Relaxed structures from a DFT study of N on C's site in SiC (P63mc); 4H polytype, hexagonal (h) C site

They can include metastable forms, forms that only their symmetry keeps from distorting, and reference structures, such as a clean host or a free molecule. Many lattices were held, and may come from another functional.

A supercell with the defect (35 C, 1 N and 36 Si atoms, charge +1), relaxed in r2SCAN:
72
Lattice="9.228 0 0 4.614 7.9917 0 0 0 10.0714" pbc="T T T"
Si 9.224 0.002 0
Si 7.69 2.66 0
Si 10.759 2.659 0
C 9.228 0.005 1.907
C 4.614 2.663 1.888
C 7.695 2.66 1.907
C 10.761 2.66 1.907
C 3.076 5.327 1.888
C 6.152 5.327 1.888
C 9.228 5.328 1.886
C 7.69 7.991 1.886
C 10.765 7.991 1.886
Si 3.083 1.773 2.513
Si 6.149 1.773 2.513
Si 9.23 1.778 2.493
Si 4.616 4.441 2.516
Si 7.694 4.448 2.513
Si 10.767 4.448 2.513
Si 6.161 7.104 2.513
Si 9.23 7.105 2.515
Si 12.3 7.104 2.513
C 3.07 1.777 4.409
C 6.17 1.777 4.409
N 9.234 1.782 4.41
C 4.62 4.446 4.411
C 7.706 4.437 4.409
C 10.761 4.437 4.409
C 6.156 7.123 4.409
C 9.234 7.109 4.411
C 12.312 7.123 4.409
Si 3.084 0 5.044
Si 6.149 0 5.044
Si 1.563 2.68 5.042
Si 4.617 2.672 5.04
Si 7.67 2.68 5.042
Si 3.083 5.329 5.04
Si 6.151 5.329 5.04
Si 9.231 5.337 5.044
Si 4.617 7.969 5.042
C 3.077 -0.001 6.925
C 6.152 -0.001 6.925
C 9.228 0.013 6.909
C 4.615 2.662 6.923
C 7.702 2.657 6.909
C 10.755 2.657 6.909
C 3.075 5.328 6.923
C 6.154 5.328 6.923
C 9.228 5.328 6.925
Si 1.54 0.883 7.557
Si 4.612 0.884 7.558
Si 7.683 0.883 7.557
Si 3.074 3.55 7.553
Si 6.149 3.55 7.553
Si 9.226 3.555 7.557
Si 4.612 6.213 7.553
Si 7.689 6.214 7.558
Si 10.763 6.214 7.558
C 1.531 0.883 9.449
C 4.607 0.882 9.448
C 7.684 0.883 9.449
C 3.065 3.544 9.449
C 6.15 3.544 9.449
C 9.222 3.546 9.449
C 4.608 6.216 9.449
C 7.684 6.211 9.448
C 10.759 6.211 9.448
Si 4.61 2.659 10.068
Si 6.151 5.327 10.068
Si 9.225 5.328 10.069
Si 12.298 5.327 10.068
Si 7.689 7.988 10.069
Si 10.76 7.988 10.069

A supercell with the defect (127 C, 1 N and 128 Si atoms, charge +1), relaxed in r2SCAN:
256
Lattice="12.304 0 0 6.152 10.6556 0 0 0 20.1428" pbc="T T T"
C 3.077 -0.001 1.887
C 6.152 0 1.887
C 9.227 -0.001 1.887
C 12.304 0.006 1.908
C 4.613 2.663 1.889
C 7.691 2.663 1.889
C 10.771 2.661 1.908
C 13.836 2.66 1.908
C 3.075 5.327 1.889
C 6.152 5.327 1.889
C 9.229 5.327 1.889
C 12.304 5.329 1.887
C 4.614 7.993 1.889
C 7.69 7.992 1.889
C 10.766 7.992 1.887
C 13.842 7.992 1.887
Si 3.082 1.771 2.514
Si 6.153 1.774 2.516
Si 9.223 1.772 2.514
Si 12.305 1.776 2.492
Si 4.615 4.441 2.517
Si 7.69 4.441 2.517
Si 10.768 4.448 2.513
Si 13.841 4.448 2.514
Si 6.153 7.104 2.517
Si 9.231 7.105 2.516
Si 12.305 7.107 2.516
Si 15.379 7.105 2.516
Si 7.698 9.766 2.513
Si 10.769 9.767 2.516
Si 13.84 9.767 2.516
Si 16.912 9.766 2.514
C 3.061 1.772 4.409
C 6.154 1.776 4.411
C 9.247 1.773 4.409
N 12.306 1.777 4.41
C 4.614 4.44 4.411
C 7.694 4.441 4.411
C 10.781 4.43 4.409
C 13.831 4.43 4.409
C 6.154 7.107 4.411
C 9.232 7.106 4.41
C 12.306 7.105 4.411
C 15.38 7.106 4.411
C 7.688 9.786 4.409
C 10.768 9.77 4.411
C 13.845 9.77 4.411
C 16.924 9.786 4.409
Si 6.153 0 5.038
Si 1.56 2.677 5.042
Si 4.616 2.667 5.038
Si 7.69 2.667 5.038
Si 10.746 2.678 5.042
Si 3.08 5.328 5.038
Si 6.153 5.328 5.037
Si 9.226 5.328 5.038
Si 12.305 5.337 5.043
Si 4.617 7.99 5.038
Si 7.689 7.99 5.038
Si 10.768 7.993 5.039
Si 13.842 7.993 5.038
Si 6.154 10.631 5.042
Si 9.236 10.652 5.043
Si 15.375 10.653 5.043
C 3.077 -0.001 6.923
C 6.152 0 6.923
C 9.227 0 6.923
C 12.304 0.014 6.907
C 4.613 2.662 6.921
C 7.692 2.662 6.921
C 10.779 2.657 6.907
C 13.83 2.657 6.908
C 6.152 5.328 6.921
C 9.23 5.328 6.921
C 12.304 5.329 6.923
C 15.378 5.327 6.921
C 7.691 7.994 6.921
C 10.767 7.992 6.923
C 13.842 7.992 6.923
C 16.917 7.994 6.921
Si 1.543 0.884 7.558
Si 4.616 0.886 7.558
Si 7.687 0.886 7.558
Si 10.76 0.884 7.558
Si 3.077 3.552 7.552
Si 6.151 3.552 7.556
Si 9.225 3.553 7.552
Si 12.303 3.558 7.558
Si 4.614 6.215 7.556
Si 7.688 6.215 7.556
Si 10.765 6.218 7.558
Si 13.841 6.218 7.558
Si 6.151 8.876 7.552
Si 9.229 8.877 7.558
Si 12.303 8.879 7.558
Si 15.377 8.878 7.558
C 1.535 0.887 9.444
C 4.612 0.886 9.447
C 7.688 0.886 9.447
C 10.765 0.887 9.444
C 3.07 3.548 9.441
C 6.15 3.55 9.446
C 9.229 3.548 9.441
C 12.302 3.55 9.444
C 4.612 6.214 9.446
C 7.688 6.214 9.446
C 10.764 6.214 9.447
C 13.84 6.214 9.447
C 6.15 8.882 9.441
C 9.226 8.878 9.447
C 12.302 8.878 9.448
C 15.378 8.878 9.447
Si -0.001 0 10.074
Si 1.536 2.663 10.074
Si 4.613 2.662 10.072
Si 7.689 2.662 10.072
Si 10.765 2.663 10.074
Si 6.151 5.327 10.073
Si 9.228 5.327 10.072
Si 12.303 5.328 10.074
Si 15.378 5.327 10.072
Si 7.689 7.991 10.072
Si 10.765 7.991 10.075
Si 13.84 7.991 10.075
Si 16.916 7.991 10.072
Si 9.228 10.654 10.074
Si 12.303 10.654 10.075
Si 15.378 10.654 10.074
C 0 0 11.958
C 3.075 0 11.959
C 6.152 0 11.959
C 9.228 0 11.958
C 1.537 2.664 11.958
C 4.613 2.664 11.957
C 7.69 2.664 11.957
C 10.766 2.664 11.958
C 3.076 5.327 11.957
C 6.152 5.328 11.958
C 9.228 5.327 11.957
C 12.304 5.327 11.959
C 4.615 7.992 11.957
C 7.689 7.992 11.957
C 10.766 7.991 11.959
C 13.842 7.991 11.959
Si 3.077 1.777 12.59
Si 6.153 1.777 12.59
Si 9.228 1.777 12.59
Si 12.305 1.776 12.591
Si 4.615 4.44 12.59
Si 7.69 4.44 12.59
Si 10.766 4.441 12.59
Si 13.843 4.44 12.59
Si 6.153 7.104 12.59
Si 9.228 7.104 12.59
Si 12.305 7.104 12.591
Si 15.381 7.104 12.59
Si 7.691 9.768 12.59
Si 10.767 9.768 12.591
Si 13.843 9.768 12.591
Si 16.919 9.768 12.59
C 3.078 1.778 14.484
C 6.154 1.778 14.484
C 9.23 1.778 14.484
C 12.306 1.778 14.484
C 4.616 4.442 14.484
C 7.692 4.442 14.484
C 10.768 4.441 14.484
C 13.844 4.441 14.484
C 6.154 7.105 14.484
C 9.229 7.105 14.484
C 12.306 7.105 14.484
C 15.383 7.105 14.484
C 7.692 9.769 14.484
C 10.768 9.77 14.484
C 13.844 9.77 14.484
C 16.92 9.769 14.484
Si 0.001 0.001 15.107
Si 3.077 0.001 15.106
Si 6.153 0.001 15.106
Si 9.229 0.001 15.106
Si 1.539 2.665 15.107
Si 4.615 2.665 15.107
Si 7.691 2.665 15.107
Si 10.767 2.665 15.107
Si 3.077 5.328 15.107
Si 6.153 5.329 15.107
Si 9.229 5.328 15.107
Si 12.305 5.328 15.106
Si 4.616 7.992 15.107
Si 7.69 7.992 15.107
Si 10.767 7.992 15.106
Si 13.843 7.992 15.106
C 0 0.001 16.997
C 3.076 0 16.996
C 6.152 0 16.995
C 9.229 0 16.996
C 1.538 2.664 16.997
C 4.614 2.664 16.997
C 7.691 2.664 16.997
C 10.767 2.664 16.997
C 3.076 5.327 16.997
C 6.152 5.328 16.996
C 9.228 5.327 16.997
C 12.304 5.328 16.996
C 4.615 7.992 16.997
C 7.69 7.992 16.997
C 10.766 7.992 16.995
C 13.842 7.992 16.995
Si 1.537 0.887 17.624
Si 4.614 0.887 17.623
Si 7.689 0.887 17.623
Si 10.765 0.887 17.624
Si 3.074 3.551 17.625
Si 6.151 3.551 17.624
Si 9.228 3.551 17.625
Si 12.303 3.551 17.624
Si 4.613 6.215 17.624
Si 7.689 6.215 17.624
Si 10.765 6.215 17.623
Si 13.841 6.215 17.623
Si 6.151 8.88 17.625
Si 9.227 8.879 17.623
Si 12.303 8.879 17.622
Si 15.379 8.879 17.623
C 1.536 0.886 19.524
C 4.612 0.886 19.519
C 7.688 0.886 19.519
C 10.764 0.886 19.524
C 3.072 3.549 19.526
C 6.15 3.55 19.521
C 9.228 3.549 19.526
C 12.302 3.55 19.524
C 4.612 6.214 19.521
C 7.688 6.214 19.521
C 10.764 6.214 19.519
C 13.84 6.214 19.519
C 6.15 8.881 19.526
C 9.226 8.878 19.519
C 12.302 8.878 19.518
C 15.378 8.878 19.519
Si 12.303 0.002 20.14
Si 4.614 2.662 20.14
Si 7.688 2.662 20.14
Si 10.768 2.662 20.14
Si 13.838 2.662 20.14
Si 6.151 5.327 20.141
Si 9.228 5.328 20.14
Si 12.303 5.33 20.138
Si 15.378 5.328 20.14
Si 7.69 7.991 20.14
Si 10.766 7.991 20.139
Si 13.84 7.991 20.139
Si 16.915 7.991 20.14
Si 9.23 10.653 20.138
Si 12.303 10.654 20.139
Si 15.376 10.653 20.138

A supercell with the defect (35 C, 1 N and 36 Si atoms, charge +1), relaxed in HSE06 with r2SCAN's correction to the forces for the k-mesh:
72
Lattice="9.2062 0 0 4.6031 7.9728 0 0 0 10.0483" pbc="T T T"
Si 9.203 0.002 0.001
Si 7.672 2.653 0.001
Si 10.733 2.653 0.001
C 9.206 0.005 1.904
C 4.603 2.657 1.883
C 7.677 2.654 1.904
C 10.735 2.654 1.904
C 3.069 5.314 1.883
C 6.137 5.314 1.883
C 9.206 5.315 1.882
C 7.672 7.972 1.882
C 10.74 7.972 1.882
Si 3.076 1.768 2.507
Si 6.135 1.768 2.507
Si 9.208 1.773 2.491
Si 4.605 4.431 2.51
Si 7.676 4.438 2.507
Si 10.741 4.438 2.507
Si 6.147 7.087 2.507
Si 9.208 7.089 2.509
Si 12.27 7.086 2.507
C 3.062 1.772 4.399
C 6.156 1.772 4.398
N 9.212 1.777 4.401
C 4.609 4.435 4.4
C 7.689 4.427 4.399
C 10.736 4.427 4.399
C 6.142 7.106 4.399
C 9.212 7.093 4.4
C 12.282 7.106 4.399
Si 3.077 0 5.032
Si 6.135 0 5.032
Si 1.558 2.673 5.029
Si 4.606 2.665 5.028
Si 7.654 2.673 5.029
Si 3.075 5.316 5.028
Si 6.136 5.316 5.028
Si 9.209 5.325 5.032
Si 4.606 7.952 5.029
C 3.07 0 6.909
C 6.138 0 6.909
C 9.207 0.014 6.893
C 4.604 2.656 6.907
C 7.685 2.65 6.893
C 10.729 2.65 6.893
C 6.139 5.316 6.907
C 9.207 5.315 6.909
C 12.274 5.316 6.907
Si 1.537 0.881 7.54
Si 4.601 0.882 7.541
Si 7.665 0.881 7.54
Si 3.066 3.541 7.535
Si 6.135 3.541 7.535
Si 9.204 3.546 7.54
Si 4.601 6.199 7.535
Si 7.671 6.199 7.541
Si 10.737 6.199 7.541
C 1.527 0.881 9.427
C 4.597 0.88 9.426
C 7.666 0.881 9.427
C 3.058 3.535 9.427
C 6.136 3.535 9.427
C 9.2 3.537 9.427
C 4.597 6.201 9.427
C 7.666 6.196 9.426
C 10.734 6.196 9.426
Si 4.6 2.653 10.045
Si 6.136 5.314 10.045
Si 9.203 5.315 10.045
Si 12.269 5.314 10.045
Si 7.67 7.969 10.045
Si 10.735 7.969 10.045

A supercell with the defect (35 C, 1 N and 36 Si atoms, charge +1), relaxed in PBEsol with r2SCAN's correction to the forces for the k-mesh:
72
Lattice="9.2371 0 0 4.6185 7.9995 0 0 0 10.0796" pbc="T T T"
Si 9.233 0.002 0.001
Si 7.697 2.662 0.001
Si 10.769 2.662 0.001
C 9.237 0.005 1.91
C 4.618 2.666 1.889
C 7.702 2.663 1.909
C 10.772 2.663 1.91
C 3.079 5.332 1.889
C 6.157 5.332 1.889
C 9.237 5.333 1.888
C 7.698 7.998 1.888
C 10.776 7.998 1.888
Si 3.087 1.774 2.515
Si 6.155 1.774 2.515
Si 9.239 1.779 2.497
Si 4.621 4.446 2.518
Si 7.701 4.453 2.515
Si 10.777 4.453 2.515
Si 6.167 7.11 2.515
Si 9.239 7.112 2.517
Si 12.311 7.11 2.515
C 3.073 1.778 4.412
C 6.176 1.778 4.412
N 9.243 1.784 4.414
C 7.714 4.443 4.412
C 10.772 4.443 4.412
C 4.625 4.45 4.414
C 6.163 7.13 4.412
C 9.243 7.117 4.414
C 12.324 7.13 4.412
Si 3.088 0 5.048
Si 6.155 0 5.048
Si 1.564 2.683 5.045
Si 4.622 2.675 5.044
Si 7.679 2.682 5.045
Si 3.086 5.334 5.044
Si 6.157 5.335 5.044
Si 9.24 5.343 5.048
Si 4.621 7.979 5.045
C 3.08 -0.001 6.931
C 6.158 -0.001 6.931
C 9.238 0.014 6.916
C 4.619 2.665 6.929
C 7.71 2.659 6.916
C 10.765 2.659 6.916
C 3.078 5.333 6.929
C 6.16 5.333 6.929
C 9.238 5.333 6.931
Si 1.542 0.884 7.564
Si 4.616 0.885 7.564
Si 7.691 0.884 7.564
Si 3.077 3.553 7.559
Si 6.156 3.553 7.558
Si 9.235 3.558 7.564
Si 4.616 6.22 7.559
Si 7.697 6.22 7.564
Si 10.773 6.22 7.564
C 1.532 0.884 9.457
C 4.612 0.883 9.455
C 7.691 0.884 9.457
C 3.067 3.547 9.456
C 6.156 3.547 9.456
C 9.23 3.549 9.457
C 4.612 6.222 9.456
C 7.691 6.217 9.455
C 10.769 6.217 9.455
Si 4.615 2.661 10.076
Si 6.157 5.332 10.076
Si 9.233 5.333 10.077
Si 12.31 5.332 10.076
Si 7.696 7.996 10.077
Si 10.771 7.996 10.077
